Relaxed structures from a DFT study of Al(CH3CH(CH2)CH3)2 adsorbed on Al-terminated RuAl(100)

They can include metastable forms and reference structures, such as a clean host or a free molecule. Learned potentials proposed many of the starting structures, and made any amorphous part.

A slab (Al49C8H18Ru36), relaxed in rev-vdW-DF2 with the first 48 atoms held:
111
Lattice="10.7907 0 0 -4.1503 9.9606 0 0 0 27.5" pbc="T T F"
Al 0 0 6
Al 4.15 0.83 6
Al 8.3 1.66 6
Al 1.66 2.49 6
Al 5.81 3.32 6
Al -0.83 4.15 6
Al 3.32 4.98 6
Al 7.471 5.81 6
Al 0.83 6.64 6
Al 4.98 7.471 6
Al -1.66 8.3 6
Al 2.49 9.131 6
Ru 2.075 0.415 7.496
Ru 6.225 1.245 7.496
Ru -0.415 2.075 7.496
Ru 3.735 2.905 7.496
Ru 7.886 3.735 7.496
Ru 1.245 4.565 7.496
Ru 5.395 5.395 7.496
Ru -1.245 6.225 7.496
Ru 2.905 7.056 7.496
Ru 7.055 7.886 7.496
Ru 0.415 8.716 7.496
Ru 4.565 9.546 7.496
Al 0 0 8.993
Al 4.15 0.83 8.993
Al 8.3 1.66 8.993
Al 1.66 2.49 8.993
Al 5.81 3.32 8.993
Al -0.83 4.15 8.993
Al 3.32 4.98 8.993
Al 7.471 5.81 8.993
Al 0.83 6.64 8.993
Al 4.98 7.471 8.993
Al -1.66 8.3 8.993
Al 2.49 9.131 8.993
Ru 2.075 0.415 10.489
Ru 6.225 1.245 10.489
Ru -0.415 2.075 10.489
Ru 3.735 2.905 10.489
Ru 7.886 3.735 10.489
Ru 1.245 4.565 10.489
Ru 5.395 5.395 10.489
Ru -1.245 6.225 10.489
Ru 2.905 7.056 10.489
Ru 7.055 7.886 10.489
Ru 0.415 8.716 10.489
Ru 4.565 9.546 10.489
Al 5.825 3.323 11.947
Al -0.009 0.022 12
Al 4.133 0.82 11.954
Al 8.328 1.658 11.989
Al 1.633 2.484 11.99
Al -0.822 4.125 11.98
Al 3.319 4.983 11.954
Al 7.468 5.81 11.955
Al 0.83 6.644 11.955
Al 4.984 7.471 11.959
Al -1.663 8.311 11.956
Al 2.496 9.129 11.96
Ru 2.046 0.42 13.517
Ru 6.199 1.24 13.497
Ru 3.762 2.911 13.49
Ru 7.902 3.728 13.504
Ru 1.24 4.559 13.511
Ru 5.397 5.383 13.519
Ru -1.246 6.243 13.498
Ru 2.9 7.051 13.506
Ru 7.057 7.873 13.533
Ru 0.417 8.717 13.533
Ru 4.581 9.549 13.53
Ru -0.409 2.066 13.992
Al 4.123 0.824 14.773
Al 8.145 1.624 14.831
Al 1.831 2.529 14.846
Al 5.832 3.324 14.778
Al -0.857 4.294 14.821
Al 3.316 4.985 14.777
Al 7.467 5.798 14.777
Al 0.837 6.638 14.782
Al 4.962 7.451 14.765
Al -1.651 8.311 14.772
Al 2.504 9.124 14.776
Al 6.671 9.788 14.945
Al -0.335 1.887 16.496
H 6.208 8.971 16.983
H -2.088 9.296 17.113
C -4.132 9.925 17.332
H 8.115 3.841 17.386
H 7.845 1.397 17.771
H -0.22 4.098 17.828
H 2.164 1.685 17.928
C -2.76 9.594 17.95
C -0.732 3.132 18.015
H 10.102 0.23 18.148
C 8.567 3.404 18.3
H 7.521 7.52 18.401
C 2.05 0.835 18.626
C 7.805 2.115 18.613
H 6.74 2.314 18.816
H -0.262 2.729 18.933
C -2.85 8.403 18.908
H 3.054 0.577 18.996
H -1.875 5.36 19.205
H -1.858 8.128 19.302
C 8.39 4.42 19.433
H 1.452 1.184 19.483
H 8.231 1.611 19.498
H 7.327 4.656 19.602
H -3.502 8.641 19.764
H 8.804 4.024 20.375

A slab (Al49C8H18Ru36), relaxed in rev-vdW-DF2 with the first 48 atoms held:
111
Lattice="10.7907 0 0 -4.1503 9.9606 0 0 0 27.5" pbc="T T F"
Al 0 0 6
Al 4.15 0.83 6
Al 8.3 1.66 6
Al 1.66 2.49 6
Al 5.81 3.32 6
Al -0.83 4.15 6
Al 3.32 4.98 6
Al 7.471 5.81 6
Al 0.83 6.64 6
Al 4.98 7.471 6
Al -1.66 8.3 6
Al 2.49 9.131 6
Ru 2.075 0.415 7.496
Ru 6.225 1.245 7.496
Ru -0.415 2.075 7.496
Ru 3.735 2.905 7.496
Ru 7.886 3.735 7.496
Ru 1.245 4.565 7.496
Ru 5.395 5.395 7.496
Ru -1.245 6.225 7.496
Ru 2.905 7.056 7.496
Ru 7.055 7.886 7.496
Ru 0.415 8.716 7.496
Ru 4.565 9.546 7.496
Al 0 0 8.993
Al 4.15 0.83 8.993
Al 8.3 1.66 8.993
Al 1.66 2.49 8.993
Al 5.81 3.32 8.993
Al -0.83 4.15 8.993
Al 3.32 4.98 8.993
Al 7.471 5.81 8.993
Al 0.83 6.64 8.993
Al 4.98 7.471 8.993
Al -1.66 8.3 8.993
Al 2.49 9.131 8.993
Ru 2.075 0.415 10.489
Ru 6.225 1.245 10.489
Ru -0.415 2.075 10.489
Ru 3.735 2.905 10.489
Ru 7.886 3.735 10.489
Ru 1.245 4.565 10.489
Ru 5.395 5.395 10.489
Ru -1.245 6.225 10.489
Ru 2.905 7.056 10.489
Ru 7.055 7.886 10.489
Ru 0.415 8.716 10.489
Ru 4.565 9.546 10.489
Al 5.812 3.307 11.949
Al 4.152 0.834 11.951
Al 8.313 1.636 11.994
Al 1.658 2.487 11.959
Al -0.826 4.141 11.959
Al 3.318 4.983 11.956
Al 7.468 5.83 11.953
Al 0.831 6.637 11.954
Al 4.975 7.497 11.993
Al -1.674 8.299 11.952
Al 2.519 9.131 11.981
Al 6.615 9.959 12.002
Ru 2.089 0.418 13.521
Ru 6.241 1.229 13.505
Ru -0.416 2.055 13.533
Ru 3.745 2.908 13.517
Ru 7.878 3.764 13.497
Ru 1.246 4.566 13.508
Ru 5.401 5.371 13.499
Ru -1.248 6.218 13.519
Ru 2.911 7.064 13.524
Ru 7.04 7.911 13.525
Ru 0.401 8.709 13.482
Ru 4.577 9.553 14.042
Al 4.158 0.835 14.767
Al 1.671 2.506 14.767
Al 5.81 3.296 14.777
Al -0.82 4.14 14.773
Al 3.311 4.978 14.78
Al 7.469 5.842 14.778
Al 0.829 6.634 14.775
Al 5.011 7.306 14.847
Al -1.65 8.282 14.758
Al 2.339 9.097 14.828
Al 8.264 1.837 14.857
Al 0.193 0.042 14.951
Al 4.816 9.627 16.523
H -3.076 9.499 16.946
H 1.843 9.219 17.032
H 0.824 2.019 17.132
C -4.019 9.955 17.315
H 6.678 1.58 17.672
H 9.263 2.189 17.905
C 0.493 1.347 17.956
C 3.727 9.088 18.111
H 6.504 9.233 18.118
C 2.229 9.411 18.069
H 3.865 7.989 18.17
H 5.05 1.18 18.27
H 2.541 0.764 18.425
C 6.119 0.927 18.364
C -0.7 2.033 18.62
H 1.538 7.447 18.721
C 1.668 1.209 18.928
H 0.321 8.738 18.911
H -0.418 3.022 19.015
C 1.397 8.507 18.983
H 4.163 9.491 19.044
H 1.972 2.187 19.336
H 6.437 1.172 19.391
H 9.703 1.432 19.459
H 1.398 0.556 19.775
H 1.705 8.64 20.033

A slab (Al49C8H18Ru36), relaxed in rev-vdW-DF2 with the first 48 atoms held:
111
Lattice="10.7907 0 0 -4.1503 9.9606 0 0 0 27.5" pbc="T T F"
Al 0 0 6
Al 4.15 0.83 6
Al 8.3 1.66 6
Al 1.66 2.49 6
Al 5.81 3.32 6
Al -0.83 4.15 6
Al 3.32 4.98 6
Al 7.471 5.81 6
Al 0.83 6.64 6
Al 4.98 7.471 6
Al -1.66 8.3 6
Al 2.49 9.131 6
Ru 2.075 0.415 7.496
Ru 6.225 1.245 7.496
Ru -0.415 2.075 7.496
Ru 3.735 2.905 7.496
Ru 7.886 3.735 7.496
Ru 1.245 4.565 7.496
Ru 5.395 5.395 7.496
Ru -1.245 6.225 7.496
Ru 2.905 7.056 7.496
Ru 7.055 7.886 7.496
Ru 0.415 8.716 7.496
Ru 4.565 9.546 7.496
Al 0 0 8.993
Al 4.15 0.83 8.993
Al 8.3 1.66 8.993
Al 1.66 2.49 8.993
Al 5.81 3.32 8.993
Al -0.83 4.15 8.993
Al 3.32 4.98 8.993
Al 7.471 5.81 8.993
Al 0.83 6.64 8.993
Al 4.98 7.471 8.993
Al -1.66 8.3 8.993
Al 2.49 9.131 8.993
Ru 2.075 0.415 10.489
Ru 6.225 1.245 10.489
Ru -0.415 2.075 10.489
Ru 3.735 2.905 10.489
Ru 7.886 3.735 10.489
Ru 1.245 4.565 10.489
Ru 5.395 5.395 10.489
Ru -1.245 6.225 10.489
Ru 2.905 7.056 10.489
Ru 7.055 7.886 10.489
Ru 0.415 8.716 10.489
Ru 4.565 9.546 10.489
Al 5.826 3.323 11.946
Al -0.009 0.022 12
Al 4.133 0.82 11.954
Al 8.328 1.658 11.989
Al 1.633 2.484 11.99
Al -0.822 4.126 11.98
Al 3.319 4.983 11.953
Al 7.468 5.81 11.955
Al 0.829 6.644 11.955
Al 4.984 7.471 11.959
Al -1.664 8.311 11.956
Al 2.495 9.13 11.96
Ru 2.045 0.42 13.518
Ru 6.2 1.241 13.498
Ru 3.764 2.911 13.488
Ru 7.902 3.727 13.504
Ru 1.24 4.56 13.51
Ru 5.397 5.383 13.518
Ru -1.246 6.244 13.498
Ru 2.9 7.051 13.506
Ru 7.057 7.874 13.533
Ru 0.417 8.718 13.533
Ru 4.58 9.549 13.529
Ru -0.409 2.067 13.994
Al 4.123 0.824 14.772
Al 8.146 1.624 14.835
Al 1.834 2.53 14.842
Al 5.833 3.325 14.779
Al -0.856 4.295 14.82
Al 3.316 4.986 14.777
Al 7.466 5.799 14.777
Al 0.837 6.638 14.783
Al 4.961 7.451 14.764
Al -1.652 8.311 14.773
Al 2.504 9.125 14.777
Al 6.667 9.787 14.947
Al -0.322 1.889 16.495
H 6.159 8.975 16.981
H -2.136 9.212 17.118
C 6.636 9.917 17.328
H 8.28 4.011 17.405
H 7.83 1.591 17.78
H -0.036 4.068 17.844
H 2.198 1.612 17.893
C -0.626 3.147 18.025
C -2.795 9.549 17.951
H 10.084 0.245 18.14
C 8.701 3.535 18.315
H 7.418 7.501 18.434
C 2.061 0.776 18.604
C 7.842 2.307 18.624
H 6.796 2.584 18.829
H -0.191 2.698 18.939
C -2.926 8.379 18.928
H 3.059 0.488 18.968
H -1.584 5.451 19.227
H -1.946 8.079 19.332
H 1.485 1.156 19.463
H 8.23 1.77 19.507
C 8.611 4.555 19.454
H 7.571 4.873 19.633
H -3.573 8.653 19.778
H 8.999 4.121 20.391

A slab (Al49C8H18Ru36), relaxed in rev-vdW-DF2 with the first 48 atoms held:
111
Lattice="10.7907 0 0 -4.1503 9.9606 0 0 0 27.5" pbc="T T F"
Al 0 0 6
Al 4.15 0.83 6
Al 8.3 1.66 6
Al 1.66 2.49 6
Al 5.81 3.32 6
Al -0.83 4.15 6
Al 3.32 4.98 6
Al 7.471 5.81 6
Al 0.83 6.64 6
Al 4.98 7.471 6
Al -1.66 8.3 6
Al 2.49 9.131 6
Ru 2.075 0.415 7.496
Ru 6.225 1.245 7.496
Ru -0.415 2.075 7.496
Ru 3.735 2.905 7.496
Ru 7.886 3.735 7.496
Ru 1.245 4.565 7.496
Ru 5.395 5.395 7.496
Ru -1.245 6.225 7.496
Ru 2.905 7.056 7.496
Ru 7.055 7.886 7.496
Ru 0.415 8.716 7.496
Ru 4.565 9.546 7.496
Al 0 0 8.993
Al 4.15 0.83 8.993
Al 8.3 1.66 8.993
Al 1.66 2.49 8.993
Al 5.81 3.32 8.993
Al -0.83 4.15 8.993
Al 3.32 4.98 8.993
Al 7.471 5.81 8.993
Al 0.83 6.64 8.993
Al 4.98 7.471 8.993
Al -1.66 8.3 8.993
Al 2.49 9.131 8.993
Ru 2.075 0.415 10.489
Ru 6.225 1.245 10.489
Ru -0.415 2.075 10.489
Ru 3.735 2.905 10.489
Ru 7.886 3.735 10.489
Ru 1.245 4.565 10.489
Ru 5.395 5.395 10.489
Ru -1.245 6.225 10.489
Ru 2.905 7.056 10.489
Ru 7.055 7.886 10.489
Ru 0.415 8.716 10.489
Ru 4.565 9.546 10.489
Al 8.316 1.663 11.947
Al 0.027 -0.001 11.989
Al 4.124 0.824 11.989
Al 1.668 2.466 11.98
Al 5.808 3.324 11.954
Al -0.832 4.149 11.955
Al 3.32 4.984 11.955
Al 7.474 5.811 11.959
Al 0.827 6.65 11.956
Al 4.984 7.469 11.959
Al -1.668 8.322 11.997
Al 2.474 9.121 11.953
Ru 6.255 1.252 13.488
Ru -0.397 2.068 13.506
Ru 3.73 2.902 13.514
Ru 7.887 3.724 13.518
Ru 1.244 4.583 13.5
Ru 5.39 5.393 13.508
Ru -1.244 6.212 13.533
Ru 2.906 7.059 13.533
Ru 7.068 7.889 13.525
Ru 0.388 8.72 13.518
Ru 4.54 9.542 13.498
Ru 2.08 0.406 13.975
Al 4.319 0.871 14.832
Al 8.324 1.666 14.778
Al 1.632 2.632 14.821
Al 5.808 3.326 14.777
Al -0.833 4.135 14.78
Al 3.325 4.981 14.783
Al 7.452 5.793 14.766
Al 0.838 6.649 14.775
Al 4.993 7.466 14.777
Al 2.465 9.126 14.774
Al 6.488 9.926 14.834
Al -1.636 8.133 14.925
Al 2.156 0.249 16.483
H -2.142 7.387 16.984
H 0.341 7.658 17.177
C -1.691 8.329 17.368
H 1.551 2.563 17.459
H 10.344 0.071 17.886
C 1.907 1.616 17.928
H 4.67 0.029 17.956
H 9.919 1.794 17.995
C -0.334 7.974 18.003
H -2.415 8.574 18.179
H 2.904 1.872 18.335
H -0.895 5.916 18.463
C 10.334 0.944 18.564
C 0.334 9.173 18.676
C -0.458 6.792 18.969
C 0.945 1.28 19.081
H 1.306 8.892 19.112
H 9.64 0.714 19.387
H 0.524 6.496 19.373
H -0.297 9.575 19.486
H 1.336 0.387 19.608
H 0.481 3.336 19.622
H -1.111 7.05 19.819
C 0.876 2.423 20.1
H 1.874 2.66 20.498
H 0.218 2.174 20.947

A slab (Al49C8H18Ru36), relaxed in rev-vdW-DF2 with the first 48 atoms held:
111
Lattice="10.7907 0 0 -4.1503 9.9606 0 0 0 27.5" pbc="T T F"
Al 0 0 6
Al 4.15 0.83 6
Al 8.3 1.66 6
Al 1.66 2.49 6
Al 5.81 3.32 6
Al -0.83 4.15 6
Al 3.32 4.98 6
Al 7.471 5.81 6
Al 0.83 6.64 6
Al 4.98 7.471 6
Al -1.66 8.3 6
Al 2.49 9.131 6
Ru 2.075 0.415 7.496
Ru 6.225 1.245 7.496
Ru -0.415 2.075 7.496
Ru 3.735 2.905 7.496
Ru 7.886 3.735 7.496
Ru 1.245 4.565 7.496
Ru 5.395 5.395 7.496
Ru -1.245 6.225 7.496
Ru 2.905 7.056 7.496
Ru 7.055 7.886 7.496
Ru 0.415 8.716 7.496
Ru 4.565 9.546 7.496
Al 0 0 8.993
Al 4.15 0.83 8.993
Al 8.3 1.66 8.993
Al 1.66 2.49 8.993
Al 5.81 3.32 8.993
Al -0.83 4.15 8.993
Al 3.32 4.98 8.993
Al 7.471 5.81 8.993
Al 0.83 6.64 8.993
Al 4.98 7.471 8.993
Al -1.66 8.3 8.993
Al 2.49 9.131 8.993
Ru 2.075 0.415 10.489
Ru 6.225 1.245 10.489
Ru -0.415 2.075 10.489
Ru 3.735 2.905 10.489
Ru 7.886 3.735 10.489
Ru 1.245 4.565 10.489
Ru 5.395 5.395 10.489
Ru -1.245 6.225 10.489
Ru 2.905 7.056 10.489
Ru 7.055 7.886 10.489
Ru 0.415 8.716 10.489
Ru 4.565 9.546 10.489
Al 5.795 3.317 11.947
Al 4.152 0.831 11.955
Al 8.303 1.657 11.954
Al 1.652 2.514 11.98
Al -0.803 4.156 11.989
Al 3.293 4.981 11.989
Al 7.487 5.82 11.953
Al 0.838 6.619 11.997
Al 4.976 7.472 11.959
Al -1.657 8.291 11.956
Al 2.487 9.13 11.959
Al -4.15 9.957 11.955
Ru 2.077 0.397 13.5
Ru 6.224 1.256 13.518
Ru -0.409 2.079 13.514
Ru 3.717 2.912 13.506
Ru 7.856 3.729 13.489
Ru 5.421 5.399 13.498
Ru -1.218 6.221 13.519
Ru 2.892 7.052 13.525
Ru 7.054 7.882 13.533
Ru 0.414 8.729 13.533
Ru 4.57 9.549 13.508
Ru 1.24 4.574 13.976
Al 10.785 0 14.783
Al 4.153 0.845 14.78
Al 8.303 1.654 14.777
Al 1.688 2.349 14.822
Al 5.787 3.314 14.778
Al -0.999 4.11 14.832
Al 3.473 5.015 14.834
Al 7.496 5.815 14.774
Al 4.968 7.475 14.777
Al -1.668 8.292 14.775
Al 2.508 9.148 14.767
Al 0.805 6.808 14.926
Al 1.166 4.732 16.484
H 1.308 7.555 16.983
H -1.171 7.279 17.186
C 0.863 6.612 17.369
H 1.784 2.422 17.463
C 1.422 3.367 17.93
H 3.768 4.926 17.884
H 4.202 3.205 18
H -1.343 4.945 17.963
C -0.493 6.963 18.009
H 1.591 6.37 18.177
H 0.427 3.107 18.338
H 0.066 9.022 18.472
C 3.782 4.055 18.566
C -1.157 5.761 18.683
C -0.368 8.144 18.977
C 2.382 3.713 19.083
H -2.127 6.04 19.122
H 4.474 4.292 19.388
H -1.349 8.437 19.384
H -0.522 5.36 19.491
H 2.858 1.661 19.63
H 1.986 4.605 19.607
H 0.288 7.885 19.824
C 2.457 2.573 20.105
H 1.46 2.331 20.503
H 3.113 2.828 20.952
